Relaxed crystal structures

Ta3Ni2Si (Fd-3m), relaxed in r2SCAN+rVV10:
{"group": "Fd-3m", "origin": 2, "cell": {"a": 11.085}, "sites": [["Ta", "48f", 0.3274, 0.125, 0.125], ["Ni", "32e", 0.2927, 0.2927, 0.2927], ["Si", "16d", 0.5, 0.5, 0.5]]}

Cr3Ni2Si (I41/a), relaxed in r2SCAN+rVV10:
{"group": "I4_1/a", "origin": 2, "cell": {"a": 7.508, "c": 10.57}, "sites": [["Cr", "8e", 0, 0.25, 0.4326], ["Cr", "16f", 0.1719, 0.0497, 0.6107], ["Ni", "16f", 0.002, 0.0837, 0.2081], ["Si", "8c", 0, 0, 0]]}

V3Ni2Si (Fd-3m), relaxed in r2SCAN+rVV10:
{"group": "Fd-3m", "origin": 2, "cell": {"a": 10.582}, "sites": [["V", "48f", 0.3142, 0.125, 0.125], ["Ni", "32e", 0.2895, 0.2895, 0.2895], ["Si", "16d", 0.5, 0.5, 0.5]]}

Mg3CoNi2 (Fd-3m), relaxed in r2SCAN:
{"group": "Fd-3m", "origin": 2, "cell": {"a": 11.3}, "sites": [["Mg", "48f", 0.3254, 0.125, 0.125], ["Ni", "32e", 0.2963, 0.2963, 0.2963], ["Co", "16d", 0.5, 0.5, 0.5]]}

YCo3Ni2 (P6/mmm), relaxed in r2SCAN+rVV10:
{"group": "P6/mmm", "cell": {"a": 4.843, "c": 3.983}, "sites": [["Y", "1a", 0, 0, 0], ["Ni", "2c", "1/3", "2/3", 0], ["Co", "3g", 0.5, 0, 0.5]]}

LaCo3Ni2 (P6/mmm), relaxed in r2SCAN+rVV10:
{"group": "P6/mmm", "cell": {"a": 4.888, "c": 4.091}, "sites": [["La", "1a", 0, 0, 0], ["Ni", "2c", "1/3", "2/3", 0], ["Co", "3g", 0.5, 0, 0.5]]}

Co3Ni2Pt (P-62m), relaxed in r2SCAN:
{"group": "P-62m", "cell": {"a": 4.396, "c": 4.126}, "sites": [["Pt", "1a", 0, 0, 0], ["Ni", "2c", "1/3", "2/3", 0], ["Co", "3g", 0.3459, 0, 0.5]]}

Co3Ni2Zn (C2/m), relaxed in r2SCAN+rVV10:
{"group": "C2/m", "cell": {"a": 4.262, "b": 7.431, "c": 4.35, "beta": 108.39}, "sites": [["Zn", "2a", 0, 0, 0], ["Ni", "4g", 0, 0.3333, 0], ["Co", "2d", 0, 0.5, 0.5], ["Co", "4h", 0, 0.1701, 0.5]]}

Co3Ni2Cu (P-3m1), relaxed in r2SCAN+rVV10:
{"group": "P-3m1", "cell": {"a": 2.465, "c": 12.151}, "sites": [["Cu", "1a", 0, 0, 0], ["Ni", "2d", "1/3", "2/3", 0.1695], ["Co", "2d", "1/3", "2/3", 0.6658], ["Co", "1b", 0, 0, 0.5]]}

Co3Ni2Rh (P-62m), relaxed in r2SCAN:
{"group": "P-62m", "cell": {"a": 4.371, "c": 4.083}, "sites": [["Rh", "1a", 0, 0, 0], ["Ni", "2c", "1/3", "2/3", 0], ["Co", "3g", 0.3453, 0, 0.5]]}

Co3Ni2Pt (C2/m), relaxed in r2SCAN:
{"group": "C2/m", "cell": {"a": 4.368, "b": 7.588, "c": 4.415, "beta": 108.87}, "sites": [["Pt", "2a", 0, 0, 0], ["Ni", "4g", 0, 0.3331, 0], ["Co", "2d", 0, 0.5, 0.5], ["Co", "4h", 0, 0.1733, 0.5]]}

Co3Ni2Rh (P-62m), relaxed in r2SCAN+rVV10:
{"group": "P-62m", "cell": {"a": 4.357, "c": 4.07}, "sites": [["Rh", "1a", 0, 0, 0], ["Ni", "2c", "1/3", "2/3", 0], ["Co", "3g", 0.3453, 0, 0.5]]}

ThCo3Ni2 (P6/mmm), relaxed in r2SCAN+rVV10:
{"group": "P6/mmm", "cell": {"a": 4.846, "c": 4.084}, "sites": [["Th", "1a", 0, 0, 0], ["Ni", "2c", "1/3", "2/3", 0], ["Co", "3g", 0.5, 0, 0.5]]}

Co3Ni2Rh (Amm2), relaxed in r2SCAN+rVV10:
{"group": "Amm2", "cell": {"a": 4.046, "b": 7.599, "c": 4.36}, "sites": [["Rh", "2a", 0, 0, 0], ["Co", "4d", 0, 0.3324, 0.0035], ["Co", "2b", 0.5, 0, 0.3541], ["Ni", "4e", 0.5, 0.1722, 0.8354]]}

Co3Ni2Rh (C2/m), relaxed in r2SCAN+rVV10:
{"group": "C2/m", "cell": {"a": 4.321, "b": 7.551, "c": 4.341, "beta": 108.42}, "sites": [["Rh", "2a", 0, 0, 0], ["Ni", "4g", 0, 0.3332, 0], ["Co", "2d", 0, 0.5, 0.5], ["Co", "4h", 0, 0.1726, 0.5]]}
